Relaxed surfaces of IrCu2Zn (P4/mmm)

Miller indices refer to the conventional cell with roughly a = 3.7 Å, c = 3.8 Å. A slab's termination, or an adsorbate's site, needn't be the most stable one. Unless it was free, the lattice is the bulk crystal's, which may come from another functional.

A (111) slab (14 Cu, 7 Ir and 7 Zn atoms), relaxed in r2SCAN:
28
Lattice="5.1713 0 0 2.5856 4.5722 0 0 0 27.1149" pbc="T T F"
Zn 2.586 3.158 7.082
Cu 1.281 0.811 7.165
Cu 3.89 0.811 7.165
Ir 5.171 3.119 7.302
Zn 5.171 1.631 9.323
Ir 2.586 1.679 9.268
Cu 3.871 3.952 9.321
Cu 6.471 3.952 9.321
Zn 2.586 0.196 11.418
Ir 5.171 0.17 11.438
Cu 3.878 2.463 11.424
Cu 6.464 2.463 11.424
Cu 1.293 1.009 13.557
Cu 3.878 1.009 13.557
Zn 2.586 3.295 13.557
Ir 5.171 3.295 13.557
Ir 2.586 1.849 15.677
Zn 5.171 1.823 15.697
Cu 3.878 4.128 15.691
Cu 6.464 4.128 15.691
Ir 5.171 0.34 17.847
Zn 2.586 0.388 17.792
Cu 3.871 2.639 17.794
Cu 6.471 2.639 17.794
Ir 5.171 3.472 19.813
Cu 1.304 1.207 19.95
Cu 3.867 1.207 19.95
Zn 2.586 3.433 20.033

A (001) slab (8 Cu, 4 Ir and 4 Zn atoms), relaxed in r2SCAN with the first 8 atoms held:
16
Lattice="3.6567 0 0 0 3.6567 0 0 0 27.518" pbc="T T F"
Ir 0 0 10.931
Zn 1.828 1.828 10.931
Cu 1.828 0 12.816
Cu 0 1.828 12.816
Ir 0 0 14.702
Zn 1.828 1.828 14.702
Cu 1.828 0 16.587
Cu 0 1.828 16.587
Zn 1.828 1.828 7.013
Ir 0 0 7.263
Cu 1.828 0 9.044
Cu 0 1.828 9.044
Zn 1.828 1.828 18.445
Ir 0 0 18.495
Cu 1.828 0 20.285
Cu 0 1.828 20.285

A (221) slab (36 Cu, 18 Ir and 18 Zn atoms), relaxed in r2SCAN:
72
Lattice="5.1713 0 0 0 15.9453 0 0 0 25.3265" pbc="T T F"
Cu 1.317 1.284 7.33
Cu 3.854 1.284 7.33
Zn 2.586 7.121 7.738
Zn 0 15.078 7.706
Ir 0 7.054 7.929
Ir 2.586 15.104 7.926
Cu 1.301 4.909 8.401
Cu 3.871 4.909 8.401
Cu 1.307 12.895 8.391
Cu 3.865 12.895 8.391
Zn 0 2.782 8.907
Zn 2.586 10.746 8.877
Ir 2.586 2.765 9.008
Ir 0 10.788 9.101
Cu 1.3 8.562 9.506
Cu 3.871 8.562 9.506
Cu 1.279 0.541 9.67
Cu 3.892 0.541 9.67
Ir 2.586 6.323 10.219
Ir 0 14.271 10.22
Zn 0 6.302 10.261
Zn 2.586 14.26 10.268
Cu 1.291 4.101 10.83
Cu 3.88 4.101 10.83
Cu 1.308 12.075 10.849
Cu 3.863 12.075 10.849
Ir 0 1.913 11.447
Zn 0 9.841 11.444
Ir 2.586 9.845 11.393
Zn 2.586 1.906 11.462
Cu 1.297 7.661 12.035
Cu 3.874 7.661 12.035
Cu 1.29 15.647 12.071
Cu 3.881 15.647 12.071
Ir 0 5.457 12.663
Zn 2.586 5.457 12.663
Zn 0 13.43 12.663
Ir 2.586 13.43 12.663
Cu 1.297 3.253 13.291
Cu 3.874 3.253 13.291
Cu 1.29 11.212 13.255
Cu 3.881 11.212 13.255
Zn 0 1.073 13.883
Ir 2.586 1.069 13.934
Ir 0 9.001 13.88
Zn 2.586 9.008 13.865
Cu 1.291 6.813 14.497
Cu 3.88 6.813 14.497
Cu 1.308 14.784 14.477
Cu 3.863 14.784 14.477
Zn 0 4.612 15.066
Ir 2.586 4.591 15.108
Ir 0 12.588 15.106
Zn 2.586 12.6 15.058
Cu 1.279 10.373 15.657
Cu 3.892 10.373 15.657
Cu 1.3 2.352 15.82
Cu 3.871 2.352 15.82
Ir 0 0.126 16.226
Ir 2.586 8.149 16.319
Zn 2.586 0.168 16.449
Zn 0 8.132 16.419
Cu 1.301 6.005 16.926
Cu 3.871 6.005 16.926
Cu 1.307 13.964 16.935
Cu 3.865 13.964 16.935
Ir 0 3.86 17.398
Ir 2.586 11.755 17.401
Zn 2.586 3.793 17.589
Zn 0 11.781 17.62
Cu 1.317 9.629 17.997
Cu 3.854 9.629 17.997

A (212) slab (36 Cu, 18 Ir and 18 Zn atoms), relaxed in r2SCAN:
72
Lattice="5.2527 0 0 0.1615 15.5404 0 0 0 25.4383" pbc="T T F"
Cu 0.065 1.032 7.219
Ir 2.708 1.064 7.351
Zn 1.45 3.195 7.718
Cu 4.046 3.157 7.819
Cu 1.532 10.829 7.939
Zn 4.183 10.816 7.894
Cu 2.774 5.239 8.402
Cu 0.226 12.903 8.389
Ir 0.157 5.219 8.55
Ir 2.886 12.907 8.539
Zn 4.166 7.416 8.879
Zn 1.579 15.081 8.877
Cu 4.228 15.091 8.902
Cu 1.515 7.383 8.971
Ir 0.194 1.768 9.623
Cu 0.249 9.477 9.583
Ir 2.89 9.484 9.645
Cu 2.806 1.79 9.681
Cu 1.532 3.94 10.285
Zn 4.141 3.929 10.291
Zn 1.594 11.666 10.319
Cu 4.245 11.669 10.32
Ir 0.343 13.884 10.828
Cu 0.26 6.131 10.896
Ir 2.898 6.139 10.857
Cu 2.964 13.888 10.878
Cu 1.514 0.491 11.447
Zn 4.156 0.491 11.441
Zn 1.599 8.268 11.485
Cu 4.239 8.268 11.481
Cu 0.24 2.643 12.102
Ir 2.864 2.64 12.108
Ir 0.325 10.405 12.136
Cu 2.956 10.411 12.141
Zn 1.596 4.825 12.719
Cu 4.222 4.825 12.719
Cu 1.676 12.595 12.719
Zn 4.303 12.595 12.719
Ir 0.328 7.009 13.33
Cu 2.951 7.006 13.336
Cu 0.397 14.779 13.297
Ir 3.028 14.785 13.303
Zn 1.593 1.381 13.954
Cu 4.205 1.382 13.958
Cu 1.677 9.159 13.992
Zn 4.288 9.159 13.997
Cu 2.931 3.519 14.542
Ir 0.294 3.511 14.581
Cu 0.389 11.302 14.56
Ir 3.01 11.306 14.61
Zn 4.303 5.721 15.147
Zn 1.759 13.524 15.119
Cu 4.36 13.521 15.118
Cu 1.659 5.71 15.153
Ir 0.301 0.166 15.793
Cu 0.385 7.86 15.758
Ir 2.997 7.882 15.815
Cu 2.942 0.173 15.855
Cu 1.677 2.267 16.467
Cu 4.377 10.099 16.536
Zn 4.278 2.234 16.559
Zn 1.774 10.109 16.562
Ir 3.035 4.431 16.889
Ir 0.467 12.283 16.899
Cu 0.417 4.411 17.036
Cu 3.127 12.287 17.05
Cu 1.821 14.361 17.499
Zn 4.423 14.374 17.544
Cu 4.398 6.492 17.619
Zn 1.741 6.454 17.72
Ir 0.483 8.586 18.087
Cu 3.127 8.618 18.219

A (111) slab (8 Cu, 4 Ir and 4 Zn atoms), relaxed in RPBE:
16
Lattice="5.2788 0 0 2.6394 4.6636 0 0 0 20.8481" pbc="T T F"
Zn 2.639 0.051 7.057
Cu 1.33 2.328 7.145
Cu 3.948 2.328 7.145
Ir 5.279 0.019 7.332
Ir 5.279 3.208 9.283
Cu 1.336 0.866 9.373
Cu 3.943 0.866 9.373
Zn 2.639 3.14 9.377
Zn 5.279 1.706 11.471
Cu 3.976 3.98 11.476
Cu 6.582 3.98 11.476
Ir 2.639 1.637 11.565
Ir 5.279 0.164 13.516
Cu 3.97 2.518 13.703
Cu 6.588 2.518 13.703
Zn 2.639 0.132 13.791

A (111) slab with O added as an adsorbate (24 Cu, 12 Ir, 1 O and 12 Zn atoms), relaxed in RPBE with the first 24 atoms held:
49
Lattice="7.9183 4.6636 0 -7.9183 4.6636 0 0 0 20.8481" pbc="T T F"
Zn -5.279 4.714 5.807
Zn 0 4.714 5.807
Zn 5.279 4.714 5.807
Cu -3.948 2.328 5.895
Cu -1.33 2.328 5.895
Cu 1.33 2.328 5.895
Cu 3.948 2.328 5.895
Cu -1.309 6.992 5.895
Cu 1.309 6.992 5.895
Ir 0 0.019 6.082
Ir -2.639 4.682 6.082
Ir 2.639 4.682 6.082
Ir -5.279 3.208 8.033
Ir 0 3.208 8.033
Ir 5.279 3.208 8.033
Cu -1.336 0.866 8.123
Cu 1.336 0.866 8.123
Zn -2.639 3.14 8.127
Zn 2.639 3.14 8.127
Cu -3.976 5.53 8.123
Cu -1.303 5.53 8.123
Cu 1.303 5.53 8.123
Cu 3.976 5.53 8.123
Zn 0 7.803 8.127
Zn 0.006 1.712 10.194
Cu -6.561 3.977 10.229
Cu -1.293 3.99 10.23
Cu 1.316 3.994 10.223
Cu 3.978 3.984 10.205
Cu 6.579 3.979 10.212
Zn -2.641 6.37 10.224
Zn 2.646 6.395 10.223
Ir -2.643 1.635 10.317
Ir 2.642 1.631 10.324
Cu -3.935 4.003 10.264
Ir -0.017 6.299 10.307
Ir -0.006 0.188 12.237
Ir -2.48 4.895 12.345
Ir 2.686 4.863 12.254
Cu -1.217 2.513 12.403
Cu 1.351 2.57 12.446
Cu 4.003 2.584 12.408
Cu 1.329 7.186 12.428
Cu -3.913 2.467 12.545
Cu -1.297 7.225 12.459
Zn 0.092 4.829 12.566
Zn 5.312 4.812 12.556
Zn -5.408 4.897 12.644
O -3.802 4.156 13.573

A (111) slab with O added as an adsorbate (24 Cu, 12 Ir, 1 O and 12 Zn atoms), relaxed in RPBE with the first 24 atoms held:
49
Lattice="7.9183 4.6636 0 -7.9183 4.6636 0 0 0 20.8481" pbc="T T F"
Zn -5.279 4.714 5.807
Zn 0 4.714 5.807
Zn 5.279 4.714 5.807
Cu -3.948 2.328 5.895
Cu -1.33 2.328 5.895
Cu 1.33 2.328 5.895
Cu 3.948 2.328 5.895
Cu -1.309 6.992 5.895
Cu 1.309 6.992 5.895
Ir 0 0.019 6.082
Ir -2.639 4.682 6.082
Ir 2.639 4.682 6.082
Ir -5.279 3.208 8.033
Ir 0 3.208 8.033
Ir 5.279 3.208 8.033
Cu -1.336 0.866 8.123
Cu 1.336 0.866 8.123
Zn -2.639 3.14 8.127
Zn 2.639 3.14 8.127
Cu -3.976 5.53 8.123
Cu -1.303 5.53 8.123
Cu 1.303 5.53 8.123
Cu 3.976 5.53 8.123
Zn 0 7.803 8.127
Zn -0.001 1.715 10.209
Cu -6.587 3.983 10.209
Cu -3.966 3.988 10.25
Cu -1.314 3.988 10.25
Cu 1.308 3.983 10.209
Cu 3.991 3.962 10.233
Cu 6.566 3.962 10.233
Zn 2.64 6.378 10.209
Ir 2.648 1.645 10.323
Ir -2.64 1.651 10.292
Zn -2.64 6.335 10.254
Ir -0.008 6.309 10.323
Ir -0.009 0.177 12.243
Ir 2.648 4.841 12.243
Cu 1.293 2.504 12.449
Ir -2.64 4.763 12.378
Cu 1.346 7.168 12.449
Cu -3.968 2.506 12.454
Cu -1.311 2.506 12.454
Zn -5.339 4.75 12.501
Zn 0.059 4.75 12.502
Zn 5.279 4.836 12.529
Cu 3.88 2.56 12.563
Cu -1.241 7.224 12.563
O -2.64 6.263 13.6

A (111) slab with CO added as an adsorbate (1 C, 24 Cu, 12 Ir, 1 O and 12 Zn atoms), relaxed in RPBE with the first 24 atoms held:
50
Lattice="7.9183 4.6636 0 -7.9183 4.6636 0 0 0 20.8481" pbc="T T F"
Zn -5.279 4.714 5.807
Zn 0 4.714 5.807
Zn 5.279 4.714 5.807
Cu -3.948 2.328 5.895
Cu -1.33 2.328 5.895
Cu 1.33 2.328 5.895
Cu 3.948 2.328 5.895
Cu -1.309 6.992 5.895
Cu 1.309 6.992 5.895
Ir 0 0.019 6.082
Ir -2.639 4.682 6.082
Ir 2.639 4.682 6.082
Ir -5.279 3.208 8.033
Ir 0 3.208 8.033
Ir 5.279 3.208 8.033
Cu -1.336 0.866 8.123
Cu 1.336 0.866 8.123
Zn -2.639 3.14 8.127
Zn 2.639 3.14 8.127
Cu -3.976 5.53 8.123
Cu -1.303 5.53 8.123
Cu 1.303 5.53 8.123
Cu 3.976 5.53 8.123
Zn 0 7.803 8.127
Zn 0.001 1.721 10.215
Cu -6.577 3.984 10.217
Cu 1.299 3.984 10.217
Cu 3.983 3.983 10.219
Cu 6.576 3.984 10.218
Zn 2.639 6.384 10.214
Ir 2.652 1.639 10.305
Ir -2.639 1.663 10.306
Cu -3.947 4.007 10.261
Cu -1.332 4.007 10.261
Zn -2.639 6.349 10.251
Ir -0.012 6.303 10.304
Ir 0.003 0.177 12.249
Ir 2.637 4.84 12.249
Cu 1.308 2.529 12.441
Cu 1.331 7.191 12.441
Cu -3.977 2.495 12.451
Cu -1.302 2.494 12.451
Cu 3.953 2.553 12.454
Zn -5.306 4.805 12.528
Ir -2.64 4.837 12.497
Zn 0.027 4.804 12.525
Zn 5.279 4.801 12.534
Cu -1.313 7.216 12.453
C -2.641 4.949 14.344
O -2.64 5.008 15.51
